Relaxed structures: P63/mmc AuSn(10-10) on P-6c2 BaTiSi3O9(0001)

6 cells of AuSn(10-10) on 4 of BaTiSi3O9(0001), with [0001] along [1-100]; the film is strained by +2.8% and +2.0% in the plane and −3.0% along its normal. The learned potential PET-MAD placed the film on the substrate, for up to three pairs of terminations. DFT then relaxed up to 6 Å on each side of the interface, with the rest of the substrate held and the rest of the film rigid, and the same atoms of each slab alone.

The interface (48 Au, 16 Ba, 144 O, 48 Si, 48 Sn and 16 Ti atoms), relaxed in r2SCAN+rVV10:
320
Lattice="0 11.4841 0 -13.2607 0 0 0 0 48" pbc="T T F"
O -9.974 9.592 7.101
O -3.343 9.592 7.101
O -6.75 2.586 7.198
O -0.12 2.586 7.198
O -7.695 5.208 7.385
O -1.064 5.208 7.385
Ti -6.911 3.944 8.305
Ti -0.28 3.944 8.305
Ba -13.243 0.508 8.364
Ba -6.612 0.508 8.364
Ba -9.762 5.801 8.39
Ba -3.132 5.801 8.39
Ti -9.957 9.646 8.744
Ti -3.327 9.646 8.744
O -12.308 5.213 9.357
O -5.678 5.213 9.357
O -9.087 11.181 9.417
O -2.456 11.181 9.417
O -8.46 3.751 9.455
O -1.83 3.751 9.455
O -9.099 8.155 9.497
O -2.468 8.155 9.497
O -11.698 9.628 9.451
O -5.068 9.628 9.451
O -12.532 2.524 9.658
O -5.901 2.524 9.658
Si -12.694 5.941 10.733
Si -6.063 5.941 10.733
O -7.631 6.492 10.766
O -1.001 6.492 10.766
O -11.758 7.313 10.809
O -5.128 7.313 10.809
Si -9.441 0.321 10.886
Si -2.811 0.321 10.886
O -10.989 0.823 10.891
O -4.359 0.823 10.891
Si -8.785 3.18 10.915
Si -2.155 3.18 10.915
Si -8.279 7.986 10.894
Si -1.649 7.986 10.894
Si -12.108 8.904 10.851
Si -5.478 8.904 10.851
O -8.426 1.585 11.031
O -1.796 1.585 11.031
Si -11.654 2.352 10.959
Si -5.024 2.352 10.959
O -7.093 9.096 10.964
O -0.463 9.096 10.964
O -10.394 3.378 11.101
O -3.764 3.378 11.101
O -12.377 5.139 12.1
O -5.747 5.139 12.1
O -11.507 9.635 12.145
O -4.876 9.635 12.145
O -9.086 10.841 12.115
O -2.455 10.841 12.115
O -8.162 3.976 12.152
O -1.532 3.976 12.152
O -9.207 8.08 12.193
O -2.576 8.08 12.193
O -12.517 2.346 12.315
O -5.886 2.346 12.315
Ba -6.63 0 13.292
Ba 0 0 13.292
Ti -6.63 3.828 13.292
Ti 0 3.828 13.292
Ba -9.945 5.742 13.292
Ba -3.315 5.742 13.292
Ti -9.945 9.57 13.292
Ti -3.315 9.57 13.292
O -7.377 2.409 14.396
O -0.747 2.409 14.396
O -11.658 3.89 14.396
O -5.028 3.89 14.396
O -7.486 5.185 14.396
O -0.855 5.185 14.396
O -10.693 8.151 14.396
O -4.062 8.151 14.396
O -8.343 9.633 14.396
O -1.713 9.633 14.396
O -10.801 10.927 14.396
O -4.171 10.927 14.396
Si -10.444 0.252 15.738
Si -3.813 0.252 15.738
O -8.898 0.796 15.738
O -2.268 0.796 15.738
O -11.437 1.566 15.738
O -4.807 1.566 15.738
Si -8.257 2.313 15.738
Si -1.627 2.313 15.738
Si -11.136 3.176 15.738
Si -4.505 3.176 15.738
O -9.501 3.38 15.738
O -2.87 3.38 15.738
Si -7.128 5.994 15.738
Si -0.498 5.994 15.738
O -12.214 6.538 15.738
O -5.583 6.538 15.738
O -8.122 7.308 15.738
O -1.492 7.308 15.738
Si -11.572 8.056 15.738
Si -4.942 8.056 15.738
Si -7.82 8.918 15.738
Si -1.19 8.918 15.738
O -12.816 9.122 15.738
O -6.186 9.122 15.738
O -7.377 2.409 17.08
O -0.747 2.409 17.08
O -11.658 3.89 17.08
O -5.028 3.89 17.08
O -7.486 5.185 17.08
O -0.855 5.185 17.08
O -10.693 8.151 17.08
O -4.062 8.151 17.08
O -8.343 9.633 17.08
O -1.713 9.633 17.08
O -10.801 10.927 17.08
O -4.171 10.927 17.08
Ba -6.63 0 18.184
Ba 0 0 18.184
Ti -6.63 3.828 18.184
Ti 0 3.828 18.184
Ba -9.945 5.742 18.184
Ba -3.315 5.742 18.184
Ti -9.945 9.57 18.184
Ti -3.315 9.57 18.184
O -12.514 2.409 19.288
O -5.883 2.409 19.288
O -8.233 3.89 19.288
O -1.603 3.89 19.288
O -12.405 5.185 19.288
O -5.775 5.185 19.288
O -9.198 8.151 19.288
O -2.568 8.151 19.288
O -11.548 9.633 19.288
O -4.918 9.633 19.288
O -9.09 10.927 19.288
O -2.46 10.927 19.288
Si -9.447 0.252 20.63
Si -2.817 0.252 20.63
O -10.993 0.796 20.63
O -4.362 0.796 20.63
O -8.454 1.566 20.63
O -1.823 1.566 20.63
Si -11.634 2.313 20.63
Si -5.003 2.313 20.63
Si -8.755 3.176 20.63
Si -2.125 3.176 20.63
O -10.39 3.38 20.63
O -3.76 3.38 20.63
Si -12.763 5.994 20.63
Si -6.132 5.994 20.63
O -7.678 6.538 20.63
O -1.047 6.538 20.63
O -11.769 7.308 20.63
O -5.139 7.308 20.63
Si -8.319 8.056 20.63
Si -1.688 8.056 20.63
Si -12.071 8.918 20.63
Si -5.44 8.918 20.63
O -7.075 9.122 20.63
O -0.445 9.122 20.63
O -12.541 2.389 21.952
O -5.901 2.403 21.961
O -8.238 3.88 21.973
O -1.596 3.85 22.01
O -12.448 5.205 21.993
O -5.788 5.184 21.973
O -2.583 8.139 21.967
O -9.202 8.151 21.957
O -11.505 9.598 21.997
O -4.938 9.608 21.983
O -9.085 10.943 21.982
O -2.475 10.924 21.964
Ti -6.645 3.825 23.039
Ba -6.62 0.026 23.094
Ti -13.217 3.809 23.087
Ba -9.918 5.741 23.051
Ti -9.85 9.574 23.084
Ti -3.341 9.579 23.052
Ba -3.249 5.771 23.179
Ba -13.178 11.473 23.157
O -11.499 3.837 23.955
O -5.038 3.924 24.095
O -8.136 9.492 24.056
O -1.755 9.766 24.077
O -4.272 10.887 24.127
O -7.367 2.404 24.243
O -7.532 5.138 24.168
O -10.442 8.096 24.238
O -0.482 2.381 24.345
O -0.743 5.011 24.413
O -3.908 8.2 24.356
O -10.524 10.837 24.388
O -12.777 9.127 24.946
O -1.411 7.322 25.148
O -2.269 0.779 25.178
O -2.796 3.346 25.208
Si -4.421 3.152 25.335
O -5.529 6.465 25.272
Si -1.12 8.925 25.264
Si -3.807 0.261 25.393
O -11.329 1.567 25.419
O -4.787 1.577 25.371
Si -11.124 3.181 25.37
Si -11.563 8.122 25.364
Si -1.599 2.242 25.483
O -9.512 3.456 25.515
Si -7.056 5.911 25.497
O -12.141 6.597 25.478
Si -7.722 8.836 25.461
Si -8.225 2.443 25.608
Si -0.436 6.06 25.588
O -8.028 7.227 25.624
Si -4.872 7.946 25.617
O -6.1 9.028 25.629
Si -10.343 0.288 25.694
O -8.822 0.924 25.855
O -11.924 3.946 26.523
O -4.799 3.863 26.746
O -1.409 9.508 26.714
O -8.406 9.606 26.703
O -3.989 11.031 26.809
O -10.866 11.087 27.069
Sn -7.14 4.058 27.436
Sn -11.191 9.166 27.695
Au -4.106 7.551 27.843
Au -1.323 2.072 27.862
Au -0.988 5.964 27.934
Sn -2.888 9.884 28.038
Sn -3.158 4.166 28.085
Sn -12.425 3.853 28.447
Sn -7.402 9.844 28.465
Au -9.028 5.335 29.149
Au -9.955 2.731 29.232
Au -0.165 8.461 29.2
Au -5.436 2.799 29.334
Au -9.621 11.324 29.348
Au -5.3 11.44 29.308
Au -0.944 11.271 29.381
Au -9.423 8.178 29.465
Au -4.923 5.609 29.555
Sn -11.609 6.598 30.105
Sn -11.963 1.067 30.206
Sn -7.592 1.393 30.225
Sn -3.073 1.391 30.191
Sn -2.513 7.012 30.232
Sn -7.056 7.066 30.206
Sn -0.853 4.1 31.28
Sn -5.105 9.814 31.456
Sn -9.618 4.115 31.622
Sn -0.71 9.726 31.642
Sn -9.582 9.875 31.686
Sn -5.174 4.08 31.81
Au -11.89 2.634 32.565
Au -11.745 8.301 32.594
Au -7.296 11.281 32.64
Au -2.941 11.273 32.637
Au -2.904 2.643 32.704
Au -7.454 2.663 32.718
Au -11.908 5.463 32.673
Au -2.906 5.541 32.666
Au -7.429 5.576 32.675
Au -7.314 8.427 32.671
Au -2.981 8.403 32.654
Au -11.809 11.245 32.757
Sn -9.587 1.204 33.84
Sn -5.167 1.204 33.84
Sn -0.747 1.204 33.84
Sn -9.587 6.946 33.84
Sn -5.167 6.946 33.84
Sn -0.747 6.946 33.84
Sn -11.797 4.075 35.155
Sn -7.377 4.075 35.155
Sn -2.957 4.075 35.155
Sn -11.797 9.817 35.155
Sn -7.377 9.817 35.155
Sn -2.957 9.817 35.155
Au -9.587 2.639 36.318
Au -5.167 2.639 36.318
Au -0.747 2.639 36.318
Au -9.588 5.51 36.317
Au -5.168 5.51 36.317
Au -0.747 5.51 36.317
Au -9.587 8.381 36.318
Au -5.167 8.381 36.318
Au -0.747 8.381 36.318
Au -9.588 11.252 36.317
Au -5.168 11.252 36.317
Au -0.747 11.252 36.317
Sn -11.797 1.204 37.383
Sn -7.377 1.204 37.383
Sn -2.956 1.204 37.383
Sn -11.797 6.946 37.383
Sn -7.377 6.946 37.383
Sn -2.956 6.946 37.383
Sn -9.572 4.074 38.847
Sn -5.152 4.074 38.847
Sn -0.732 4.074 38.847
Sn -9.572 9.816 38.847
Sn -5.152 9.816 38.847
Sn -0.732 9.816 38.847
Au -11.781 2.647 39.857
Au -7.361 2.647 39.857
Au -2.941 2.647 39.857
Au -11.783 5.498 39.85
Au -7.363 5.498 39.85
Au -2.943 5.498 39.85
Au -11.781 8.389 39.857
Au -7.361 8.389 39.857
Au -2.941 8.389 39.857
Au -11.783 11.24 39.85
Au -7.363 11.24 39.85
Au -2.943 11.24 39.85
Sn -9.571 1.203 40.909
Sn -5.151 1.203 40.909
Sn -0.731 1.203 40.909
Sn -9.571 6.945 40.909
Sn -5.151 6.945 40.909
Sn -0.731 6.945 40.909

The strained slab of P63/mmc AuSn(10-10) alone (48 Au and 48 Sn atoms), relaxed in r2SCAN+rVV10:
96
Lattice="0 11.4841 0 -13.2607 0 0 0 0 25.92" pbc="T T F"
Sn -11.835 4.085 6.527
Sn -7.415 4.085 6.527
Sn -2.994 4.085 6.527
Sn -11.835 9.827 6.527
Sn -7.415 9.827 6.527
Sn -2.994 9.827 6.527
Au -9.625 2.65 7.633
Au -5.205 2.649 7.633
Au -0.783 2.649 7.633
Au -9.625 5.522 7.632
Au -5.205 5.522 7.633
Au -0.785 5.522 7.633
Au -9.626 8.391 7.633
Au -5.206 8.391 7.633
Au -0.784 8.392 7.634
Au -9.624 11.264 7.633
Au -5.203 11.264 7.633
Au -0.784 11.264 7.633
Sn -11.835 1.215 8.579
Sn -7.415 1.215 8.579
Sn -2.994 1.216 8.579
Sn -11.836 6.957 8.579
Sn -7.416 6.957 8.579
Sn -2.996 6.958 8.579
Sn -9.634 4.087 10.069
Sn -5.214 4.087 10.069
Sn -0.793 4.087 10.069
Sn -9.634 9.829 10.069
Sn -5.214 9.829 10.069
Sn -0.793 9.829 10.069
Au -11.845 2.63 11.145
Au -7.424 2.63 11.145
Au -3.004 2.631 11.145
Au -11.845 5.543 11.145
Au -7.424 5.543 11.145
Au -3.004 5.543 11.145
Au -11.845 8.373 11.145
Au -7.424 8.372 11.145
Au -3.004 8.373 11.144
Au -11.844 11.285 11.145
Au -7.424 11.285 11.145
Au -3.004 11.285 11.145
Sn -9.635 1.216 12.293
Sn -5.214 1.216 12.293
Sn -0.794 1.216 12.293
Sn -9.635 6.958 12.293
Sn -5.214 6.958 12.293
Sn -0.794 6.958 12.293
Sn -11.844 4.087 13.609
Sn -7.424 4.087 13.609
Sn -3.004 4.087 13.609
Sn -11.844 9.829 13.609
Sn -7.424 9.829 13.609
Sn -3.004 9.829 13.609
Au -9.634 2.651 14.772
Au -5.214 2.651 14.772
Au -0.794 2.651 14.772
Au -9.635 5.523 14.771
Au -5.215 5.523 14.771
Au -0.794 5.523 14.771
Au -9.634 8.393 14.772
Au -5.214 8.393 14.772
Au -0.794 8.393 14.772
Au -9.635 11.265 14.771
Au -5.215 11.265 14.771
Au -0.794 11.265 14.771
Sn -11.844 1.217 15.836
Sn -7.424 1.217 15.836
Sn -3.003 1.217 15.836
Sn -11.844 6.959 15.836
Sn -7.424 6.959 15.836
Sn -3.003 6.959 15.836
Sn -9.619 4.087 17.301
Sn -5.199 4.087 17.301
Sn -0.779 4.087 17.301
Sn -9.619 9.829 17.301
Sn -5.199 9.829 17.301
Sn -0.779 9.829 17.301
Au -11.828 2.66 18.311
Au -7.408 2.66 18.311
Au -2.988 2.66 18.311
Au -11.83 5.511 18.304
Au -7.41 5.511 18.304
Au -2.99 5.511 18.304
Au -11.828 8.402 18.311
Au -7.408 8.402 18.311
Au -2.988 8.402 18.311
Au -11.83 11.253 18.304
Au -7.41 11.253 18.304
Au -2.99 11.253 18.304
Sn -9.618 1.216 19.363
Sn -5.198 1.216 19.363
Sn -0.778 1.216 19.363
Sn -9.618 6.958 19.363
Sn -5.198 6.958 19.363
Sn -0.778 6.958 19.363

The interface (48 Au, 16 Ba, 144 O, 48 Si, 48 Sn and 16 Ti atoms), relaxed in r2SCAN+rVV10:
320
Lattice="0 11.4841 0 -13.2607 0 0 0 0 48" pbc="T T F"
O -12.447 4.383 7.228
O -5.817 4.383 7.228
O -9.707 8.343 7.16
O -3.076 8.343 7.16
O -11.216 10.373 7.195
O -4.586 10.373 7.195
O -13.211 8.93 7.416
O -6.58 8.93 7.416
O -9.226 0.844 7.581
O -2.596 0.844 7.581
O -7.792 6.7 7.567
O -1.161 6.7 7.567
O -11.7 1.617 7.651
O -5.07 1.617 7.651
O -9.829 3.437 7.699
O -3.199 3.437 7.699
Si -11.417 8.667 7.691
Si -4.787 8.667 7.691
O -11.759 6.851 7.816
O -5.128 6.851 7.816
Si -8.131 8.36 7.75
Si -1.5 8.36 7.75
Si -13.044 5.853 7.944
Si -6.414 5.853 7.944
Si -10.77 0.216 7.961
Si -4.14 0.216 7.961
Si -11.518 3.242 7.973
Si -4.888 3.242 7.973
Si -8.818 2.274 8.15
Si -2.188 2.274 8.15
O -7.61 2.464 9.091
O -0.98 2.464 9.091
O -8.428 9.119 9.223
O -1.798 9.119 9.223
O -11.148 8.742 9.312
O -4.517 8.742 9.312
O -6.996 5.265 9.353
O -0.365 5.265 9.353
O -11.548 3.599 9.526
O -4.918 3.599 9.526
O -10.693 11.393 9.533
O -4.063 11.393 9.533
Ba -9.806 5.965 9.962
Ba -3.176 5.965 9.962
Ba -13.255 11.218 10.348
Ba -6.625 11.218 10.348
Ti -9.939 9.61 10.413
Ti -3.308 9.61 10.413
Ti -13.192 3.872 10.563
Ti -6.561 3.872 10.563
O -8.236 3.901 11.499
O -1.606 3.901 11.499
O -9.241 8.14 11.535
O -2.611 8.14 11.535
O -9.024 10.914 11.54
O -2.394 10.914 11.54
O -12.586 2.356 11.567
O -5.956 2.356 11.567
O -12.324 5.13 11.595
O -5.694 5.13 11.595
O -11.502 9.71 11.612
O -4.872 9.71 11.612
Si -9.447 0.252 12.872
Si -2.817 0.252 12.872
O -10.993 0.796 12.872
O -4.362 0.796 12.872
O -8.454 1.566 12.872
O -1.823 1.566 12.872
Si -11.634 2.313 12.872
Si -5.003 2.313 12.872
Si -8.755 3.176 12.872
Si -2.125 3.176 12.872
O -10.39 3.38 12.872
O -3.76 3.38 12.872
Si -12.763 5.994 12.872
Si -6.132 5.994 12.872
O -7.678 6.538 12.872
O -1.047 6.538 12.872
O -11.769 7.308 12.872
O -5.139 7.308 12.872
Si -8.319 8.056 12.872
Si -1.688 8.056 12.872
Si -12.071 8.918 12.872
Si -5.44 8.918 12.872
O -7.075 9.122 12.872
O -0.445 9.122 12.872
O -12.514 2.409 14.214
O -5.883 2.409 14.214
O -8.233 3.89 14.214
O -1.603 3.89 14.214
O -12.405 5.185 14.214
O -5.775 5.185 14.214
O -9.198 8.151 14.214
O -2.568 8.151 14.214
O -11.548 9.633 14.214
O -4.918 9.633 14.214
O -9.09 10.927 14.214
O -2.46 10.927 14.214
Ba -6.63 0 15.318
Ba 0 0 15.318
Ti -6.63 3.828 15.318
Ti 0 3.828 15.318
Ba -9.945 5.742 15.318
Ba -3.315 5.742 15.318
Ti -9.945 9.57 15.318
Ti -3.315 9.57 15.318
O -7.377 2.409 16.422
O -0.747 2.409 16.422
O -11.658 3.89 16.422
O -5.028 3.89 16.422
O -7.486 5.185 16.422
O -0.855 5.185 16.422
O -10.693 8.151 16.422
O -4.062 8.151 16.422
O -8.343 9.633 16.422
O -1.713 9.633 16.422
O -10.801 10.927 16.422
O -4.171 10.927 16.422
Si -10.444 0.252 17.764
Si -3.813 0.252 17.764
O -8.898 0.796 17.764
O -2.268 0.796 17.764
O -11.437 1.566 17.764
O -4.807 1.566 17.764
Si -8.257 2.313 17.764
Si -1.627 2.313 17.764
Si -11.136 3.176 17.764
Si -4.505 3.176 17.764
O -9.501 3.38 17.764
O -2.87 3.38 17.764
Si -7.128 5.994 17.764
Si -0.498 5.994 17.764
O -12.214 6.538 17.764
O -5.583 6.538 17.764
O -8.122 7.308 17.764
O -1.492 7.308 17.764
Si -11.572 8.056 17.764
Si -4.942 8.056 17.764
Si -7.82 8.918 17.764
Si -1.19 8.918 17.764
O -12.816 9.122 17.764
O -6.186 9.122 17.764
O -7.377 2.409 19.107
O -0.747 2.409 19.107
O -11.658 3.89 19.107
O -5.028 3.89 19.107
O -7.486 5.185 19.107
O -0.855 5.185 19.107
O -10.693 8.151 19.107
O -4.062 8.151 19.107
O -8.343 9.633 19.107
O -1.713 9.633 19.107
O -10.801 10.927 19.107
O -4.171 10.927 19.107
Ba -6.63 0 20.211
Ba 0 0 20.211
Ti -6.63 3.828 20.211
Ti 0 3.828 20.211
Ba -9.945 5.742 20.211
Ba -3.315 5.742 20.211
Ti -9.945 9.57 20.211
Ti -3.315 9.57 20.211
O -5.923 2.359 21.203
O -1.62 3.996 21.268
O -12.384 5.176 21.339
O -5.739 5.2 21.348
O -2.607 8.113 21.344
O -11.544 9.612 21.319
O -2.421 10.951 21.251
O -12.598 2.419 21.359
O -8.199 3.988 21.369
O -9.173 8.115 21.372
O -4.871 9.682 21.419
O -9.078 10.872 21.365
O -3.855 3.385 22.44
Si -2.799 0.367 22.51
O -8.454 1.624 22.503
O -1.846 1.677 22.501
Si -2.239 3.258 22.539
O -10.441 3.371 22.55
Si -9.439 0.342 22.594
O -10.993 0.807 22.594
O -4.357 0.811 22.577
Si -5.074 2.307 22.568
Si -8.817 3.214 22.63
Si -1.669 7.962 22.625
Si -12.136 8.891 22.615
O -0.49 9.084 22.57
Si -11.691 2.315 22.694
Si -12.709 5.936 22.723
Si -6.006 6.004 22.715
O -1.008 6.484 22.677
O -11.773 7.307 22.709
O -5.087 7.371 22.734
Si -8.255 7.986 22.68
Si -5.436 8.971 22.746
O -7.07 9.116 22.714
O -7.573 6.509 22.756
O -5.981 2.407 23.857
O -1.853 3.967 23.93
O -2.369 11.09 23.885
O -5.581 5.192 24.046
O -2.473 8.123 24.046
O -11.677 9.649 23.988
O -9.063 11.144 24.043
O -12.485 2.37 24.079
O -8.42 3.798 24.08
O -12.371 5.125 24.06
O -9.126 8.106 24.071
O -4.937 9.688 24.137
Ti -9.966 9.649 24.675
Ti -3.132 9.696 24.773
Ti -0.363 3.858 25.065
Ti -6.791 4.062 25.055
Ba -6.652 0.455 25.422
Ba -9.864 5.68 25.481
Ba -3.22 5.793 25.518
Ba -0.058 0.183 25.567
O -7.495 5.271 26.048
O -0.885 2.429 26.159
O -0.924 5.07 26.174
O -6.28 2.816 26.326
O -2.324 9.95 26.28
O -10.136 9.745 26.36
Sn -6.009 8.837 27.786
Sn -10.474 2.949 27.861
Sn -1.483 3.104 28.053
Sn -1.693 8.84 28.084
Sn -6.067 3.14 28.34
Sn -10.425 8.865 28.294
Au -3.88 7.348 28.809
Au -3.761 4.556 28.896
Au -8.313 1.628 29.048
Au -3.776 1.658 29.037
Au -12.549 4.524 29.042
Au -8.175 7.393 28.988
Au -12.742 10.268 28.986
Au -12.6 1.602 29.108
Au -8.338 4.544 29.079
Au -12.659 7.345 29.068
Au -8.122 10.277 29.094
Au -3.905 10.293 29.141
Sn -10.438 0.162 30.093
Sn -1.628 0.213 30.098
Sn -6.033 0.264 30.11
Sn -10.428 5.924 30.149
Sn -6.021 6.045 30.059
Sn -1.606 5.962 30.115
Sn -12.634 3.119 31.538
Sn -3.784 3.146 31.505
Sn -3.837 8.743 31.472
Sn -12.692 8.84 31.524
Sn -8.202 8.82 31.546
Sn -8.288 3.098 31.556
Au -6.011 1.673 32.62
Au -1.618 1.654 32.639
Au -6.033 4.533 32.588
Au -1.587 4.547 32.618
Au -10.456 7.417 32.624
Au -6.038 7.375 32.642
Au -1.613 7.396 32.629
Au -10.444 10.275 32.641
Au -6.011 10.3 32.647
Au -1.638 10.293 32.622
Au -10.456 1.625 32.659
Au -10.448 4.555 32.662
Sn -12.66 0.227 33.783
Sn -8.239 0.227 33.783
Sn -3.819 0.227 33.783
Sn -12.66 5.969 33.783
Sn -8.239 5.969 33.783
Sn -3.819 5.969 33.783
Sn -10.449 3.098 35.098
Sn -6.029 3.098 35.098
Sn -1.609 3.098 35.098
Sn -10.449 8.84 35.098
Sn -6.029 8.84 35.098
Sn -1.609 8.84 35.098
Au -12.659 1.663 36.261
Au -8.239 1.663 36.261
Au -3.819 1.663 36.261
Au -12.66 4.534 36.261
Au -8.24 4.534 36.261
Au -3.819 4.534 36.261
Au -12.659 7.404 36.261
Au -8.239 7.404 36.261
Au -3.819 7.404 36.261
Au -12.66 10.276 36.261
Au -8.24 10.276 36.261
Au -3.819 10.276 36.261
Sn -10.449 0.228 37.326
Sn -6.029 0.228 37.326
Sn -1.608 0.228 37.326
Sn -10.449 5.97 37.326
Sn -6.029 5.97 37.326
Sn -1.608 5.97 37.326
Sn -12.645 3.098 38.79
Sn -8.224 3.098 38.79
Sn -3.804 3.098 38.79
Sn -12.645 8.84 38.79
Sn -8.224 8.84 38.79
Sn -3.804 8.84 38.79
Au -10.433 1.671 39.8
Au -6.013 1.671 39.8
Au -1.593 1.671 39.8
Au -10.435 4.522 39.793
Au -6.015 4.522 39.793
Au -1.595 4.522 39.793
Au -10.433 7.413 39.8
Au -6.013 7.413 39.8
Au -1.593 7.413 39.8
Au -10.435 10.264 39.793
Au -6.015 10.264 39.793
Au -1.595 10.264 39.793
Sn -12.643 0.227 40.852
Sn -8.223 0.227 40.852
Sn -3.803 0.227 40.852
Sn -12.643 5.969 40.852
Sn -8.223 5.969 40.852
Sn -3.803 5.969 40.852
